Relaxed structures from a DFT study of an O vacancy holding one H in amorphous In-Ga-Zn oxide (In:Ga:Zn = 1:1:2)

They can include metastable forms and reference structures, such as a clean host or a free molecule. Learned potentials proposed many of the starting structures, and made any amorphous part.

A periodic cell (Ga18HIn18O89Zn36, charge +1), relaxed in r2SCAN:
162
Lattice="12.801 0 0 0 12.801 0 0 0 12.801" pbc="T T T"
O 10.566 6.31 0.072
In 4.148 8.693 0.093
O 2.371 3.342 0.178
O 3.342 0.517 0.34
Zn 1.425 7.345 0.251
O 8.784 2.094 0.444
O 8.71 11.607 0.428
O 6.018 2.499 0.504
Zn 3.593 4.952 0.549
O 10.292 8.964 0.574
Zn 4.093 2.251 0.706
O 5.505 10.304 0.684
O 2.213 9.217 0.774
Zn 0.677 2.485 0.945
O 7.547 4.953 0.899
O 11.113 0.357 1.202
Zn 11.77 5.277 1.164
O 0.19 11.05 1.347
Ga 7.569 3.169 1.4
O 11.912 3.464 1.438
O 0.443 6.459 1.576
Zn 9.605 7.406 1.607
O 7.672 7.76 1.707
Zn 11.343 9.991 1.719
In 10.409 2.152 1.905
O 4.856 7.884 1.947
Ga 2.688 0.407 2.05
O 0.952 0.936 2.07
O 4.709 4.665 2.131
Zn 6.344 9.463 2.215
In 6.293 6.153 2.289
Zn 8.875 11.632 2.301
Ga 12.347 12.565 2.537
O 3.696 1.87 2.628
O 3.096 11.52 2.645
In 1.567 10.038 2.72
O 8.904 3.281 2.765
O 10.691 6.334 2.851
Ga 12.434 7.059 3.111
O 12.451 8.925 3.061
O 10.712 11.354 3.143
O 7.761 10.329 3.181
Ga 4.442 3.325 3.404
H 5.498 12.584 3.373
O 8.271 0.368 3.47
O 11.391 1.191 3.681
Ga 4.228 8.229 3.683
O 7.598 5.482 3.925
O 6.133 2.642 3.986
In 9.672 4.807 4.028
O 2.485 8.642 4.018
O 5.194 9.802 4.016
Ga 4.342 11.412 4.003
O 0.512 11.602 4.015
Ga 6.609 0.825 4.127
O 5.142 6.751 4.26
O 11.626 3.966 4.596
O 0.399 6.467 4.635
In 9.966 0.072 4.727
In 11.821 10.19 4.718
O 3.487 4.016 4.827
O 9.935 9.166 4.841
Ga 8.153 9.763 4.793
Ga 12.301 2.292 4.866
O 1.264 1.768 5.066
Zn 7.026 3.906 5.196
Zn 6.799 6.653 5.251
O 3.378 12.047 5.398
Zn 1.508 12.591 5.436
Zn 4.284 5.572 5.65
O 6.138 0.276 5.843
O 8.832 3.68 5.824
O 10.184 6.173 5.77
In 1.543 7.751 5.788
O 7.712 8.203 5.816
Ga 2.385 2.983 5.902
Ga 9.615 7.841 6.049
In 12.29 5.284 6.104
O 10.972 11.582 6.064
O 0.152 9.231 6.178
O 8.89 0.681 6.355
O 11.553 1.737 6.481
O 6.11 5.243 6.488
O 3.297 6.951 6.486
O 7.954 10.696 6.471
Zn 4.324 0.307 6.65
O 1.162 3.963 6.914
Ga 7.477 12.513 6.93
O 3.602 2.129 6.966
Zn 9.717 2.329 6.953
Zn 9.42 4.971 7.147
Zn 9.865 10.525 7.302
Zn 6.855 9.302 7.402
O 0.958 12.255 7.407
Zn 11.813 0.004 7.476
O 0.394 6.659 7.468
Zn 0.886 10.364 7.545
O 11.203 4.372 7.744
O 10.084 8.559 7.682
Zn 12.585 2.859 7.921
Zn 3.765 7.87 8.051
Zn 6.598 5.994 8.224
Zn 11.949 7.914 8.207
O 2.461 9.437 8.243
O 5.144 9.368 8.319
Zn 1.522 5.22 8.51
O 4.365 12.707 8.524
O 8.443 5.479 8.67
O 7.317 7.969 8.718
O 7.478 12.423 8.725
O 10.532 11.637 8.755
O 9.495 2.143 8.899
O 12.392 1.225 9.041
In 3.84 2.216 8.978
O 12.671 9.525 9.095
In 3.772 10.797 9.258
Zn 1.162 0.075 9.361
Zn 9.185 0.212 9.371
O 2.514 6.716 9.378
Zn 8.628 3.711 9.561
Zn 11.463 5.133 9.595
O 5.223 6.377 9.574
In 9.155 7.56 9.553
O 0.243 4.011 9.722
O 2.974 4.093 9.675
O 11.158 6.969 9.85
Zn 6.003 0.176 9.852
In 1.668 8.505 10.004
Ga 11.337 10.482 9.966
O 5.539 2.085 10.112
O 2.448 1.304 10.234
In 5.813 8.495 10.176
In 11.172 2.248 10.441
Ga 3.662 5.684 10.527
O 10.08 9.292 10.63
O 1.96 11.397 10.561
O 10.256 4.086 10.802
O 3.67 9.05 10.785
O 4.88 11.609 10.898
In 1.562 3.042 11.037
O 7.443 4.086 11.03
O 9.993 0.573 11.156
Zn 6.376 5.83 11.274
O 8.195 6.846 11.323
O 7.269 9.739 11.389
O 12.059 11.28 11.434
Zn 3.279 12.672 11.424
Ga 5.968 3.107 11.549
O 7.012 0.056 11.638
O 4.819 4.597 11.723
O 0.4 8.414 11.693
Zn 11.24 7.863 11.763
O 12.722 1.875 11.882
O 5.684 7.514 12.058
Zn 9.201 10.118 12.139
Ga 6.283 11.21 12.102
Zn 11.733 0.15 12.245
In 9.039 5.097 12.181
O 2.944 6.415 12.232
In 0.982 10.46 12.271
Ga 8.608 0.47 12.403
Zn 7.429 8.15 12.649

A periodic cell (Ga18HIn18O89Zn36, charge +1), relaxed in HSE06:
162
Lattice="12.801 0 0 0 12.801 0 0 0 12.801" pbc="T T T"
O 10.555 6.294 0.067
In 4.164 8.737 0.101
O 2.375 3.318 0.159
Zn 1.442 7.344 0.244
O 3.369 0.497 0.355
O 8.737 11.608 0.437
O 8.801 2.073 0.455
O 6.038 2.503 0.498
Zn 3.585 4.932 0.534
O 10.291 8.955 0.577
Zn 4.115 2.227 0.719
O 5.522 10.312 0.691
O 2.222 9.226 0.76
Zn 0.68 2.478 0.935
O 7.562 4.949 0.892
O 11.138 0.372 1.204
Zn 11.772 5.281 1.167
O 0.192 11.042 1.338
Ga 7.595 3.168 1.38
O 11.919 3.464 1.431
O 0.43 6.481 1.568
Zn 9.595 7.392 1.598
O 7.656 7.741 1.704
Zn 11.335 9.997 1.724
In 10.428 2.158 1.899
O 4.852 7.885 1.935
Ga 2.696 0.406 2.053
O 0.963 0.931 2.063
O 4.711 4.66 2.13
Zn 6.336 9.456 2.234
In 6.291 6.141 2.285
Zn 8.842 11.627 2.316
Ga 12.355 12.568 2.534
O 3.699 1.871 2.635
In 1.559 10.04 2.705
O 3.081 11.522 2.662
O 8.922 3.282 2.751
O 10.685 6.327 2.849
Ga 12.421 7.067 3.102
O 12.441 8.931 3.066
O 10.702 11.359 3.142
O 7.76 10.303 3.203
Ga 4.441 3.326 3.41
H 5.481 12.585 3.385
O 8.251 0.352 3.493
O 11.386 1.196 3.684
Ga 4.216 8.225 3.664
O 7.598 5.475 3.916
O 6.116 2.637 4.018
In 9.668 4.801 4.028
O 2.47 8.631 3.976
O 5.166 9.798 4.013
Ga 4.323 11.407 4.017
O 0.505 11.608 4.002
Ga 6.596 0.826 4.147
O 5.142 6.755 4.237
O 11.618 3.967 4.607
O 0.381 6.466 4.623
In 9.967 0.07 4.713
In 11.825 10.204 4.711
O 3.49 4.013 4.837
Ga 8.166 9.761 4.814
Ga 12.294 2.295 4.87
O 9.945 9.179 4.874
O 1.256 1.777 5.076
Zn 7.021 3.916 5.205
Zn 6.797 6.659 5.229
O 3.374 12.049 5.412
Zn 1.504 12.593 5.437
Zn 4.276 5.594 5.638
In 1.525 7.753 5.746
O 8.83 3.684 5.827
O 10.182 6.178 5.76
O 7.72 8.197 5.819
O 6.137 0.273 5.86
Ga 2.383 2.985 5.909
O 10.973 11.59 6.049
In 12.29 5.286 6.098
Ga 9.619 7.839 6.057
O 0.195 9.264 6.141
O 8.893 0.668 6.338
O 3.289 7.001 6.441
O 11.551 1.744 6.482
O 6.102 5.266 6.481
O 7.953 10.691 6.483
Zn 4.323 0.307 6.668
Zn 9.708 2.317 6.943
O 1.16 3.973 6.906
Ga 7.485 12.51 6.928
O 3.585 2.129 6.987
Zn 9.434 4.976 7.14
Zn 9.885 10.521 7.291
O 0.385 6.669 7.444
Zn 6.859 9.297 7.417
O 0.946 12.25 7.417
Zn 11.816 0.013 7.474
Zn 0.89 10.354 7.555
O 11.212 4.389 7.744
O 10.085 8.55 7.688
Zn 12.579 2.876 7.92
Zn 3.737 7.909 8.017
Zn 6.601 5.985 8.227
Zn 11.942 7.893 8.239
O 5.145 9.363 8.337
O 2.469 9.469 8.284
Zn 1.513 5.233 8.509
O 4.356 12.698 8.54
O 8.446 5.473 8.662
O 7.319 7.969 8.734
O 7.484 12.439 8.719
O 10.546 11.628 8.753
O 9.5 2.144 8.894
O 12.395 1.249 9.044
In 3.842 2.226 8.988
O 12.677 9.507 9.1
In 3.785 10.801 9.286
Zn 1.171 0.089 9.355
Zn 9.197 0.208 9.364
O 2.529 6.731 9.357
Zn 8.631 3.71 9.559
Zn 11.453 5.12 9.607
O 5.236 6.36 9.588
In 9.148 7.565 9.563
O 0.264 4.046 9.729
O 2.98 4.093 9.674
Zn 6.009 0.179 9.854
O 11.133 6.957 9.861
In 1.692 8.504 10.017
Ga 11.345 10.472 9.964
O 5.534 2.088 10.114
O 2.45 1.32 10.232
In 5.803 8.474 10.175
In 11.163 2.237 10.441
Ga 3.661 5.68 10.518
O 10.082 9.292 10.626
O 1.964 11.406 10.59
O 10.255 4.066 10.811
O 3.677 9.056 10.802
O 4.887 11.615 10.907
In 1.558 3.05 11.028
O 7.449 4.079 11.031
O 9.996 0.573 11.155
Zn 6.366 5.824 11.277
O 8.184 6.84 11.32
O 7.263 9.726 11.399
O 12.064 11.275 11.428
Zn 3.278 12.686 11.427
Ga 5.974 3.109 11.546
O 7.031 0.039 11.641
O 4.822 4.587 11.721
O 0.414 8.418 11.683
Zn 11.239 7.862 11.77
O 12.72 1.884 11.863
O 5.657 7.518 12.052
Zn 9.199 10.109 12.143
Ga 6.289 11.205 12.097
Zn 11.736 0.148 12.241
In 9.035 5.103 12.163
O 2.912 6.37 12.202
In 0.977 10.455 12.267
Ga 8.62 0.459 12.407
Zn 7.401 8.13 12.648

A periodic cell (Ga18In18O90Zn36), relaxed in r2SCAN:
162
Lattice="12.801 0 0 0 12.801 0 0 0 12.801" pbc="T T T"
O 10.617 6.248 0.059
In 4.175 8.676 0.124
O 2.375 3.321 0.182
Zn 1.453 7.317 0.256
O 3.368 0.479 0.352
O 8.684 11.569 0.442
O 8.778 2.032 0.484
O 6.016 2.445 0.498
Zn 3.617 4.96 0.572
O 10.33 8.911 0.574
Zn 4.091 2.23 0.72
O 5.483 10.336 0.652
O 2.22 9.197 0.771
O 7.53 4.876 0.882
Zn 0.706 2.45 0.967
O 11.096 0.295 1.228
Zn 11.805 5.217 1.166
Ga 7.556 3.117 1.43
O 0.187 10.997 1.364
O 11.929 3.406 1.47
O 0.478 6.41 1.576
Zn 9.645 7.324 1.596
O 7.761 7.592 1.687
Zn 11.357 9.925 1.746
In 10.41 2.099 1.938
O 4.662 7.634 1.863
O 0.961 0.872 2.044
Ga 2.715 0.365 2.062
O 4.741 4.616 2.122
In 6.3 6.152 2.27
Zn 8.997 11.663 2.304
Zn 6.147 10.547 2.4
O 3.604 1.903 2.626
Ga 12.37 12.513 2.555
In 1.567 9.975 2.735
O 3.018 11.481 2.697
O 8.93 3.27 2.764
O 10.742 6.272 2.852
Ga 12.476 6.998 3.117
O 12.468 8.865 3.083
O 7.882 10.303 3.142
O 10.774 11.305 3.166
O 5.594 12.382 3.178
Ga 4.471 3.288 3.395
O 8.404 0.391 3.485
Ga 4.266 8.199 3.575
O 11.436 1.155 3.696
O 6.184 2.616 3.909
O 7.623 5.442 3.925
Ga 6.659 0.772 4.05
In 9.69 4.781 4.03
O 2.51 8.578 4.009
O 5.124 9.796 3.988
Ga 4.262 11.443 4.077
O 0.519 11.568 4.056
O 5.183 6.755 4.254
O 11.639 3.936 4.617
O 0.433 6.412 4.647
In 11.85 10.139 4.742
In 10.027 0.046 4.777
O 3.528 3.993 4.827
Ga 8.18 9.72 4.764
Ga 12.328 2.269 4.878
O 9.961 9.125 4.853
O 1.288 1.75 5.083
Zn 7.046 3.868 5.159
Zn 6.835 6.629 5.231
O 3.346 12.029 5.511
Zn 1.488 12.571 5.48
Zn 4.326 5.565 5.623
O 6.189 0.351 5.836
O 8.845 3.637 5.831
O 10.197 6.146 5.782
In 1.587 7.71 5.776
O 7.732 8.181 5.817
Ga 2.411 2.978 5.901
In 12.297 5.258 6.122
Ga 9.627 7.815 6.07
O 11.009 11.526 6.094
O 0.191 9.18 6.191
O 8.976 0.604 6.442
O 7.956 10.673 6.447
O 11.574 1.702 6.49
O 6.144 5.219 6.477
O 3.301 6.876 6.524
Zn 4.385 0.344 6.64
O 1.173 3.937 6.922
Ga 7.488 12.497 6.912
O 3.628 2.142 6.976
Zn 9.736 2.307 6.971
Zn 9.418 4.939 7.147
Zn 9.855 10.504 7.313
Zn 6.867 9.282 7.394
O 0.946 12.223 7.45
O 0.399 6.628 7.48
Zn 11.807 12.773 7.512
Zn 0.899 10.331 7.555
O 10.094 8.539 7.699
O 11.203 4.336 7.756
Zn 12.6 2.834 7.937
Zn 3.783 7.834 8.063
Zn 6.606 5.969 8.219
Zn 11.963 7.889 8.222
O 5.158 9.348 8.318
O 2.479 9.413 8.253
Zn 1.537 5.205 8.511
O 4.373 12.707 8.515
O 8.454 5.462 8.673
O 7.332 7.955 8.718
O 7.476 12.382 8.711
O 10.527 11.607 8.775
O 9.496 2.12 8.917
In 3.837 2.194 8.991
O 12.392 1.207 9.061
O 12.682 9.5 9.11
In 3.785 10.787 9.241
Zn 1.156 0.047 9.394
Zn 9.175 0.186 9.376
O 2.528 6.7 9.381
Zn 8.636 3.695 9.57
Zn 11.462 5.104 9.608
O 5.232 6.357 9.568
In 9.157 7.536 9.582
O 0.251 3.994 9.73
O 2.978 4.071 9.678
Zn 6.009 0.176 9.826
O 11.164 6.943 9.857
In 1.697 8.489 10.025
Ga 11.344 10.457 9.982
O 5.542 2.075 10.116
In 5.829 8.473 10.178
O 2.447 1.284 10.252
In 11.167 2.222 10.461
Ga 3.671 5.655 10.53
O 10.088 9.27 10.647
O 1.975 11.372 10.571
O 10.256 4.061 10.82
O 3.691 9.039 10.802
O 4.891 11.603 10.87
O 7.447 4.067 11.024
In 1.563 3.03 11.052
O 9.999 0.54 11.166
Zn 6.394 5.82 11.289
O 8.198 6.839 11.35
O 7.27 9.71 11.411
O 12.084 11.273 11.432
Zn 3.289 12.646 11.435
O 7.041 0.035 11.597
Ga 5.976 3.092 11.56
O 4.835 4.586 11.728
O 0.414 8.39 11.699
Zn 11.262 7.827 11.772
O 12.721 1.851 11.895
O 5.689 7.504 12.049
Ga 6.294 11.204 12.059
In 9.032 5.084 12.205
O 2.914 6.347 12.201
Zn 9.201 10.061 12.178
Zn 11.738 0.129 12.271
In 0.992 10.437 12.287
Ga 8.615 0.432 12.411
Zn 7.375 8.175 12.752

A periodic cell (Ga18HIn18O89Zn36, net moment 1 μB), relaxed in r2SCAN:
162
Lattice="12.801 0 0 0 12.801 0 0 0 12.801" pbc="T T T"
O 2.06 3.56 0.124
O 10.518 6.232 0.08
In 4.097 8.516 0.102
Zn 1.395 7.308 0.261
O 3.854 0.4 0.499
O 8.897 2.095 0.483
O 6.043 2.643 0.481
Zn 3.515 4.779 0.495
O 8.933 11.591 0.454
O 10.323 8.898 0.581
O 5.446 10.187 0.69
O 2.211 9.161 0.804
Zn 5.693 0.8 0.862
Zn 0.679 2.438 0.936
O 7.657 4.748 1.145
Zn 11.763 5.229 1.135
O 11.282 0.37 1.239
O 0.261 11.026 1.349
O 11.967 3.451 1.527
Ga 7.572 2.86 1.649
O 0.397 6.443 1.566
Zn 9.597 7.339 1.608
O 7.667 7.722 1.707
Zn 11.447 9.914 1.672
O 1.199 0.905 2.011
In 10.495 2.127 1.954
O 4.893 7.77 1.957
Ga 2.961 0.436 2.111
O 4.575 4.716 2.105
Zn 6.325 9.389 2.233
In 6.321 6.02 2.289
Zn 9.032 11.472 2.317
O 6.938 1.106 2.396
Ga 12.534 12.572 2.526
In 1.614 10.007 2.741
O 3.127 11.473 2.709
O 10.673 6.307 2.88
O 8.989 3.09 2.98
Ga 12.415 7.016 3.116
O 12.492 8.884 3.081
O 10.834 11.241 3.064
O 4.044 1.574 3.17
O 7.7 10.416 3.168
Ga 4.305 3.445 3.389
H 5.534 12.216 3.553
O 11.506 1.108 3.713
Ga 4.219 8.11 3.662
Ga 5.88 1.132 3.926
O 7.62 5.558 3.978
O 0.563 11.577 4.02
In 9.646 4.777 4.052
O 2.499 8.573 4.053
O 5.209 9.635 4.068
Ga 4.346 11.268 4.095
O 5.932 3.002 4.191
O 5.05 6.642 4.333
O 11.602 3.932 4.641
O 0.389 6.422 4.636
In 9.945 12.791 4.617
In 11.829 10.183 4.706
O 3.257 4.093 4.78
Ga 8.079 9.841 4.801
Ga 12.286 2.263 4.922
O 9.873 9.246 4.868
O 1.248 1.715 5.11
Zn 7.011 3.999 5.345
Zn 6.735 6.713 5.255
O 3.363 11.853 5.525
Zn 1.536 12.538 5.474
O 6.014 0.504 5.741
Zn 4.229 5.498 5.716
O 10.163 6.218 5.772
In 1.515 7.72 5.78
O 7.658 8.265 5.824
Ga 2.328 2.975 5.907
O 8.807 3.748 5.911
Ga 9.563 7.878 6.037
In 12.24 5.282 6.117
O 10.988 11.603 6.055
O 8.865 0.734 6.206
O 0.169 9.243 6.157
O 7.85 10.797 6.455
Zn 4.254 0.319 6.639
O 11.556 1.77 6.555
O 6.057 5.334 6.56
O 3.097 6.694 6.72
Ga 7.381 12.671 6.774
Zn 9.7 2.341 6.926
O 1.129 3.972 6.943
O 3.572 2.166 6.976
Zn 9.414 5.046 7.192
Zn 9.815 10.56 7.25
O 0.345 6.703 7.437
Zn 6.825 9.362 7.414
Zn 0.874 10.369 7.534
O 0.972 12.253 7.453
Zn 11.821 12.798 7.479
O 10.04 8.582 7.679
O 11.173 4.428 7.768
Zn 12.544 2.87 7.985
Zn 3.758 7.865 8.089
Zn 1.795 5.417 8.157
Zn 6.582 6.082 8.249
Zn 11.894 7.922 8.211
O 2.435 9.434 8.267
O 5.102 9.403 8.31
O 4.27 12.73 8.524
O 7.405 12.62 8.609
O 8.41 5.535 8.705
O 7.301 8.039 8.753
O 10.446 11.616 8.753
O 9.473 2.18 8.876
In 3.768 2.256 8.999
O 12.336 1.127 9.076
O 12.639 9.537 9.086
Zn 9.162 0.258 9.304
In 3.709 10.826 9.285
O 2.44 6.752 9.436
Zn 1.126 0.089 9.463
O 5.126 6.461 9.522
Zn 8.594 3.733 9.581
O 2.864 4.149 9.6
Zn 11.419 5.124 9.644
In 9.129 7.542 9.591
Zn 5.919 0.193 9.757
O 12.767 3.769 9.813
O 11.15 6.965 9.862
In 1.61 8.528 10.018
Ga 11.288 10.48 9.956
O 5.455 2.054 10.165
In 5.773 8.554 10.177
O 2.444 1.335 10.33
In 11.156 2.255 10.475
Ga 3.586 5.714 10.536
O 10.061 9.264 10.632
O 2.009 11.485 10.68
O 10.156 4.073 10.848
O 3.646 9.091 10.798
O 4.936 11.651 10.858
In 1.47 3.083 11.032
O 7.341 4.12 10.999
O 9.902 0.545 11.135
Zn 6.342 5.85 11.163
O 8.196 6.795 11.368
O 7.287 9.755 11.405
O 12.051 11.234 11.429
Zn 3.337 12.794 11.539
Ga 5.861 3.149 11.574
O 4.737 4.644 11.652
O 0.374 8.411 11.714
Zn 11.218 7.801 11.787
O 12.686 1.784 11.908
O 5.703 7.51 12.011
O 6.862 0.066 12.119
Ga 6.207 11.112 12.125
Zn 11.689 0.099 12.229
Zn 9.241 10.085 12.157
In 8.935 4.977 12.294
O 2.977 6.491 12.266
In 1.008 10.447 12.286
Ga 8.642 0.455 12.5
Zn 7.433 8.114 12.649

A periodic cell (Ga18HIn18O89Zn36, net moment 1 μB), relaxed in HSE06:
162
Lattice="12.801 0 0 0 12.801 0 0 0 12.801" pbc="T T T"
O 2.048 3.557 0.109
O 10.505 6.215 0.08
In 4.102 8.517 0.102
Zn 1.405 7.313 0.262
O 3.856 0.406 0.508
O 8.908 2.064 0.506
O 6.07 2.634 0.451
Zn 3.516 4.762 0.488
O 8.982 11.586 0.458
O 10.328 8.889 0.583
O 5.452 10.166 0.68
O 2.22 9.168 0.793
Zn 5.698 0.807 0.872
Zn 0.669 2.436 0.931
O 7.651 4.743 1.127
Zn 11.761 5.228 1.146
O 11.304 0.379 1.251
O 0.271 11.021 1.342
O 11.955 3.444 1.522
Ga 7.584 2.858 1.636
O 0.384 6.455 1.559
Zn 9.59 7.327 1.6
O 7.656 7.703 1.7
Zn 11.452 9.913 1.676
O 4.888 7.751 1.943
O 1.205 0.909 2.015
In 10.501 2.122 1.964
Ga 2.963 0.443 2.112
O 4.582 4.699 2.109
Zn 6.315 9.386 2.243
In 6.321 6.007 2.281
Zn 9.028 11.454 2.322
O 6.92 1.146 2.421
Ga 12.546 12.573 2.526
In 1.615 10.01 2.728
O 3.116 11.479 2.708
O 10.671 6.304 2.881
O 9.006 3.114 2.96
Ga 12.408 7.021 3.11
O 12.495 8.885 3.083
O 10.836 11.232 3.068
O 4.037 1.583 3.175
O 7.706 10.391 3.183
Ga 4.296 3.449 3.408
H 5.533 12.22 3.54
Ga 4.207 8.108 3.637
O 11.503 1.111 3.722
Ga 5.867 1.149 3.945
O 7.615 5.553 3.967
O 2.486 8.561 4.017
O 5.178 9.639 4.041
O 0.564 11.579 4.008
In 9.645 4.778 4.054
Ga 4.336 11.278 4.087
O 5.892 3.003 4.252
O 5.044 6.655 4.322
O 0.374 6.42 4.628
In 9.964 12.781 4.619
O 11.597 3.936 4.654
In 11.841 10.19 4.7
O 3.249 4.099 4.795
Ga 8.104 9.845 4.815
Ga 12.28 2.268 4.929
O 9.89 9.255 4.899
O 1.239 1.729 5.125
Zn 6.734 6.723 5.231
Zn 7.008 4.016 5.354
O 3.363 11.871 5.514
Zn 1.533 12.543 5.471
O 6.011 0.483 5.742
Zn 4.223 5.525 5.709
In 1.502 7.719 5.744
O 10.16 6.223 5.765
O 7.669 8.266 5.819
Ga 2.322 2.982 5.919
O 8.806 3.752 5.908
Ga 9.567 7.878 6.045
In 12.238 5.285 6.114
O 0.215 9.269 6.122
O 11.002 11.602 6.051
O 8.861 0.726 6.181
O 7.856 10.791 6.463
O 11.55 1.775 6.557
O 6.054 5.363 6.553
Zn 4.252 0.32 6.651
O 3.084 6.734 6.696
Ga 7.389 12.665 6.764
Zn 9.686 2.328 6.916
O 1.125 3.983 6.947
O 3.552 2.166 7
Zn 9.426 5.046 7.184
Zn 9.839 10.554 7.248
O 0.335 6.714 7.415
Zn 6.832 9.355 7.42
Zn 11.83 0.007 7.483
Zn 0.881 10.357 7.543
O 0.967 12.245 7.459
O 10.043 8.571 7.685
O 11.182 4.448 7.769
Zn 12.532 2.883 7.989
Zn 3.737 7.896 8.073
Zn 1.78 5.442 8.152
Zn 11.887 7.901 8.245
Zn 6.59 6.077 8.251
O 5.108 9.395 8.324
O 2.444 9.462 8.305
O 4.254 12.707 8.528
O 7.411 12.633 8.596
O 8.419 5.533 8.698
O 7.307 8.038 8.765
O 10.457 11.607 8.756
O 9.48 2.18 8.872
In 3.759 2.289 9.008
O 12.341 1.139 9.08
O 12.645 9.52 9.092
Zn 9.17 0.256 9.301
In 3.723 10.823 9.314
O 2.451 6.769 9.428
Zn 1.143 0.099 9.453
O 5.136 6.446 9.53
Zn 8.599 3.731 9.582
O 2.85 4.16 9.607
In 9.124 7.54 9.601
Zn 5.901 0.197 9.715
Zn 11.396 5.108 9.66
O 12.758 3.768 9.83
O 11.131 6.952 9.877
In 1.63 8.534 10.031
Ga 11.298 10.47 9.957
O 5.452 2.063 10.141
In 5.771 8.533 10.173
O 2.45 1.351 10.324
In 11.157 2.247 10.477
Ga 3.584 5.716 10.534
O 10.065 9.261 10.626
O 2.02 11.489 10.707
O 3.659 9.092 10.805
O 10.147 4.05 10.864
O 4.952 11.663 10.857
In 1.457 3.077 11.031
O 7.339 4.119 10.991
O 9.897 0.551 11.138
Zn 6.332 5.84 11.162
O 8.189 6.788 11.364
O 7.285 9.743 11.411
O 12.061 11.231 11.422
Zn 3.344 0.005 11.543
Ga 5.864 3.146 11.557
O 4.731 4.63 11.644
O 0.39 8.418 11.707
Zn 11.215 7.798 11.795
O 12.681 1.777 11.897
O 5.688 7.505 11.997
Ga 6.206 11.1 12.12
O 6.874 0.035 12.169
Zn 11.679 0.093 12.234
Zn 9.243 10.074 12.156
In 8.925 4.982 12.283
O 2.976 6.484 12.257
In 1.008 10.448 12.285
Ga 8.65 0.439 12.512
Zn 7.41 8.098 12.646

A periodic cell (Ga18HIn18O89Zn36, charge -1), relaxed in r2SCAN:
162
Lattice="12.801 0 0 0 12.801 0 0 0 12.801" pbc="T T T"
O 2.04 3.545 0.141
O 10.532 6.207 0.079
In 4.1 8.502 0.099
Zn 1.393 7.298 0.261
O 3.825 0.41 0.503
O 8.89 2.072 0.497
O 6.032 2.642 0.452
Zn 3.508 4.758 0.49
O 10.361 8.857 0.545
O 8.923 11.578 0.519
O 5.43 10.175 0.684
O 2.224 9.131 0.803
Zn 5.666 0.807 0.855
Zn 0.645 2.4 0.946
O 7.643 4.735 1.132
Zn 11.767 5.196 1.14
O 11.298 0.384 1.222
O 0.314 11.017 1.321
O 11.934 3.418 1.537
Ga 7.56 2.853 1.634
O 0.412 6.402 1.56
Zn 9.614 7.326 1.597
Zn 11.483 9.868 1.643
O 7.684 7.674 1.67
O 1.176 0.884 2.035
In 10.47 2.085 2.007
O 4.912 7.77 1.961
Ga 2.938 0.431 2.124
O 4.572 4.707 2.104
Zn 6.345 9.375 2.206
In 6.326 6.012 2.283
O 6.883 1.146 2.389
Zn 9.061 11.605 2.425
Ga 12.485 12.525 2.544
In 1.63 10.007 2.737
O 3.162 11.466 2.704
O 10.688 6.302 2.878
O 8.963 3.103 2.985
O 10.957 11.182 2.961
Ga 12.439 7 3.109
O 12.539 8.854 3.078
O 7.756 10.319 3.098
O 4.027 1.574 3.184
Ga 4.291 3.444 3.395
H 5.563 12.225 3.596
O 11.485 1.077 3.738
Ga 4.238 8.119 3.666
Ga 5.875 1.143 3.943
In 9.653 4.779 4.049
O 7.622 5.556 3.978
O 0.618 11.564 4.025
O 2.519 8.577 4.059
O 5.225 9.64 4.081
Ga 4.361 11.269 4.102
O 5.901 3.01 4.232
O 5.056 6.64 4.33
In 9.733 0.045 4.604
O 11.6 3.924 4.639
O 0.411 6.395 4.629
In 11.823 10.228 4.675
O 3.242 4.107 4.78
Ga 8.087 9.873 4.777
Ga 12.275 2.239 4.913
O 9.881 9.273 4.881
O 1.25 1.719 5.113
Zn 6.745 6.726 5.248
Zn 7.018 4.006 5.347
O 3.388 11.87 5.532
Zn 1.548 12.542 5.474
Zn 4.23 5.506 5.713
O 6.051 0.544 5.771
O 10.167 6.233 5.764
In 1.501 7.732 5.765
O 7.665 8.278 5.813
Ga 2.322 2.98 5.907
O 8.812 3.751 5.916
Ga 9.565 7.897 6.029
O 10.976 11.648 6.007
In 12.242 5.272 6.113
O 0.143 9.246 6.141
O 8.942 0.7 6.437
O 7.832 10.805 6.447
Zn 4.278 0.337 6.642
O 11.588 1.818 6.58
O 6.059 5.348 6.558
O 3.091 6.705 6.71
Ga 7.389 12.68 6.828
O 3.576 2.178 6.973
Zn 9.732 2.378 6.967
O 1.137 3.984 6.952
Zn 9.412 5.072 7.183
Zn 9.83 10.594 7.198
Zn 11.801 0.012 7.439
O 0.34 6.709 7.427
Zn 6.827 9.373 7.403
O 0.966 12.257 7.448
Zn 0.851 10.372 7.517
O 10.034 8.593 7.68
O 11.166 4.445 7.772
Zn 12.557 2.877 8.003
Zn 1.798 5.432 8.146
Zn 3.753 7.882 8.072
Zn 6.584 6.097 8.245
Zn 11.883 7.93 8.191
O 2.426 9.444 8.251
O 5.096 9.409 8.302
O 4.265 12.739 8.527
O 8.413 5.55 8.701
O 7.293 8.048 8.748
O 10.447 11.614 8.736
O 7.385 12.57 8.664
O 9.48 2.193 8.922
In 3.755 2.252 8.999
O 12.321 1.118 9.079
O 12.632 9.535 9.08
Zn 9.163 0.254 9.288
In 3.703 10.833 9.278
O 2.446 6.756 9.426
Zn 1.108 0.084 9.455
O 5.128 6.461 9.521
Zn 8.605 3.757 9.584
O 2.858 4.146 9.607
In 9.129 7.569 9.585
Zn 11.414 5.128 9.652
Zn 5.909 0.193 9.789
O 12.764 3.772 9.819
O 11.149 6.974 9.86
Ga 11.275 10.483 9.943
In 1.604 8.53 10
O 5.456 2.065 10.146
In 5.766 8.562 10.172
O 2.434 1.332 10.33
In 11.142 2.244 10.486
Ga 3.584 5.713 10.532
O 10.042 9.284 10.634
O 2.007 11.48 10.662
O 3.642 9.087 10.787
O 10.162 4.079 10.86
O 4.918 11.648 10.871
In 1.461 3.078 11.043
O 7.34 4.132 10.992
O 9.895 0.516 11.144
Zn 6.345 5.856 11.156
O 8.204 6.796 11.356
O 7.283 9.755 11.402
O 12.058 11.222 11.415
Zn 3.316 12.788 11.545
Ga 5.861 3.155 11.554
O 4.735 4.646 11.648
O 0.384 8.397 11.704
Zn 11.221 7.789 11.777
O 12.688 1.776 11.899
O 5.708 7.51 12.004
O 6.858 0.054 12.132
Ga 6.203 11.106 12.13
Zn 11.691 0.082 12.224
Zn 9.267 10.103 12.196
In 8.935 4.98 12.298
O 2.976 6.478 12.26
In 1.022 10.434 12.272
Ga 8.647 0.423 12.525
Zn 7.446 8.122 12.63
